Relaxed surfaces of Ni3Ge (Pm-3m)

Miller indices refer to the conventional cell with roughly a = 3.5 Å. A slab's termination, or an adsorbate's site, needn't be the most stable one. Unless it was free, the lattice is the bulk crystal's, which may come from another functional.

A (111) slab (7 Ge and 21 Ni atoms), relaxed in PBEsol:
28
Lattice="4.9849 0 0 2.4924 4.317 0 0 0 26.1904" pbc="T T F"
Ge 4.985 2.878 6.909
Ni 1.248 0.721 7.034
Ni 3.737 0.721 7.034
Ni 2.492 2.876 7.034
Ge 2.492 1.439 9.021
Ni 4.985 1.443 9.027
Ni 3.742 3.595 9.027
Ni 6.228 3.595 9.027
Ge 0 0 11.055
Ni 2.492 0.001 11.059
Ni 1.247 2.158 11.059
Ni 3.738 2.158 11.059
Ni 1.246 0.72 13.095
Ni 3.739 0.72 13.095
Ni 2.492 2.878 13.095
Ge 4.985 2.878 13.095
Ge 2.492 1.439 15.135
Ni 4.985 1.438 15.131
Ni 3.738 3.598 15.131
Ni 6.232 3.598 15.131
Ge 0 0 17.169
Ni 3.742 2.161 17.163
Ni 6.228 2.161 17.163
Ni 4.985 4.313 17.163
Ni 1.244 0.718 19.156
Ni 3.74 0.718 19.156
Ni 2.492 2.88 19.156
Ge 4.985 2.878 19.281

A (221) slab (18 Ge and 54 Ni atoms), relaxed in PBEsol:
72
Lattice="4.9849 0 0 0 14.9547 0 0 0 24.5545" pbc="T T F"
Ge 2.492 13.95 7.074
Ni 0 14.038 7.102
Ni 1.239 4.462 7.736
Ni 3.746 4.462 7.736
Ni 1.235 11.992 7.657
Ni 3.749 11.992 7.657
Ge 2.492 2.442 8.142
Ge 0 9.933 8.069
Ni 0 2.439 8.216
Ni 2.492 9.97 8.219
Ni 1.263 0.409 8.695
Ni 3.721 0.409 8.695
Ni 1.234 7.946 8.765
Ni 3.75 7.946 8.765
Ge 2.492 5.923 9.183
Ni 0 5.844 9.3
Ge 0 13.285 9.372
Ni 2.492 13.269 9.403
Ni 1.249 3.745 9.966
Ni 3.736 3.745 9.966
Ni 1.239 11.201 9.954
Ni 3.746 11.201 9.954
Ge 0 1.649 10.514
Ni 2.492 1.659 10.499
Ni 0 9.135 10.52
Ge 2.492 9.133 10.516
Ni 1.249 7.045 11.079
Ni 3.735 7.045 11.079
Ni 1.244 14.55 11.104
Ni 3.74 14.55 11.104
Ge 0 4.999 11.679
Ni 2.492 4.998 11.665
Ni 0 12.472 11.711
Ge 2.492 12.467 11.725
Ni 1.246 2.908 12.277
Ni 3.739 2.908 12.277
Ni 1.246 10.385 12.277
Ni 3.739 10.385 12.277
Ge 0 8.304 12.829
Ni 2.492 8.299 12.843
Ni 0 0.817 12.89
Ge 2.492 0.817 12.876
Ni 1.248 6.22 13.451
Ni 3.737 6.22 13.451
Ni 1.243 13.725 13.476
Ni 3.742 13.725 13.476
Ge 2.492 4.166 14.041
Ge 0 11.637 14.039
Ni 2.492 11.635 14.034
Ni 0 4.157 14.056
Ni 1.243 2.071 14.589
Ni 3.741 2.071 14.589
Ni 1.253 9.569 14.601
Ni 3.731 9.569 14.601
Ni 0 7.501 15.152
Ge 2.492 7.486 15.183
Ni 2.492 14.926 15.254
Ge 0 14.847 15.371
Ni 1.258 12.825 15.789
Ni 3.727 12.825 15.789
Ni 1.229 5.407 15.86
Ni 3.756 5.407 15.86
Ni 2.492 3.376 16.339
Ni 0 10.801 16.335
Ge 0 3.373 16.412
Ge 2.492 10.837 16.485
Ni 1.254 1.354 16.819
Ni 3.731 1.354 16.819
Ni 1.257 8.779 16.898
Ni 3.728 8.779 16.898
Ni 2.492 6.732 17.453
Ge 0 6.821 17.481

A (110) slab (12 Ge and 36 Ni atoms), relaxed in PBEsol:
48
Lattice="4.9849 0 0 0 7.0497 0 0 0 28.9347" pbc="T T F"
Ni 0 0 7.099
Ge 2.492 0 7.114
Ni 1.253 1.718 8.28
Ni 3.732 1.718 8.28
Ni 1.253 5.331 8.28
Ni 3.732 5.331 8.28
Ge 0 3.525 9.298
Ni 2.492 3.525 9.415
Ge 0 0 9.527
Ni 2.492 0 9.579
Ni 1.243 1.792 10.733
Ni 3.742 1.792 10.733
Ni 1.243 5.258 10.733
Ni 3.742 5.258 10.733
Ni 0 0 11.97
Ge 2.492 0 12.008
Ni 0 3.525 11.959
Ge 2.492 3.525 11.951
Ni 1.245 1.768 13.221
Ni 3.74 1.768 13.221
Ni 1.245 5.282 13.221
Ni 3.74 5.282 13.221
Ge 0 0 14.468
Ni 2.492 0 14.476
Ge 0 3.525 14.467
Ni 2.492 3.525 14.459
Ni 1.245 1.757 15.713
Ni 3.74 1.757 15.713
Ni 1.245 5.293 15.713
Ni 3.74 5.293 15.713
Ge 2.492 3.525 16.927
Ni 0 0 16.975
Ge 2.492 0 16.983
Ni 0 3.525 16.965
Ni 1.243 1.733 18.201
Ni 3.742 1.733 18.201
Ni 1.243 5.317 18.201
Ni 3.742 5.317 18.201
Ge 0 3.525 19.408
Ni 2.492 3.525 19.355
Ni 2.492 0 19.52
Ge 0 0 19.636
Ni 1.253 1.807 20.655
Ni 3.732 1.807 20.655
Ni 1.253 5.243 20.655
Ni 3.732 5.243 20.655
Ni 0 3.525 21.836
Ge 2.492 3.525 21.82

A (211) slab (16 Ge and 48 Ni atoms), relaxed in PBEsol:
64
Lattice="4.9849 0 0 0 12.2104 0 0 0 25.4921" pbc="T T F"
Ge 2.492 10.41 7.07
Ni 0 10.244 7.155
Ni 1.241 0.084 7.791
Ni 3.744 0.084 7.791
Ni 1.253 6.201 7.901
Ni 3.732 6.201 7.901
Ni 2.492 8.314 8.244
Ge 0 8.149 8.324
Ge 0 2.115 8.362
Ni 2.492 2.041 8.5
Ni 1.236 4.051 9.102
Ni 3.749 4.051 9.102
Ni 1.241 10.216 9.197
Ni 3.744 10.216 9.197
Ni 0 0.049 9.898
Ge 2.492 0.03 9.902
Ni 0 6.045 9.936
Ge 2.492 6.077 9.887
Ni 1.25 8.121 10.494
Ni 3.735 8.121 10.494
Ni 1.24 2.064 10.626
Ni 3.745 2.064 10.626
Ge 0 4.062 11.299
Ni 2.492 4.093 11.283
Ge 0 10.172 11.32
Ni 2.492 10.151 11.317
Ni 1.25 0 12.027
Ni 3.735 0 12.027
Ni 1.249 6.119 12.049
Ni 3.736 6.119 12.049
Ge 2.492 8.135 12.715
Ni 0 8.16 12.689
Ni 0 2.015 12.803
Ge 2.492 2.041 12.777
Ni 1.249 4.056 13.443
Ni 3.736 4.056 13.443
Ni 1.25 10.175 13.465
Ni 3.735 10.175 13.465
Ge 0 0.003 14.172
Ni 2.492 0.024 14.175
Ge 0 6.114 14.193
Ni 2.492 6.082 14.209
Ni 1.24 8.112 14.866
Ni 3.745 8.112 14.866
Ni 1.25 2.054 14.999
Ni 3.735 2.054 14.999
Ni 0 4.13 15.556
Ge 2.492 4.098 15.606
Ni 0 10.126 15.594
Ge 2.492 10.146 15.59
Ni 1.241 12.17 16.295
Ni 3.744 12.17 16.295
Ni 1.236 6.124 16.391
Ni 3.749 6.124 16.391
Ni 2.492 8.135 16.992
Ge 0 8.06 17.13
Ni 2.492 1.861 17.249
Ge 0 2.026 17.168
Ni 1.253 3.974 17.592
Ni 3.732 3.974 17.592
Ni 1.241 10.092 17.701
Ni 3.744 10.092 17.701
Ni 0 12.142 18.337
Ge 2.492 11.976 18.422
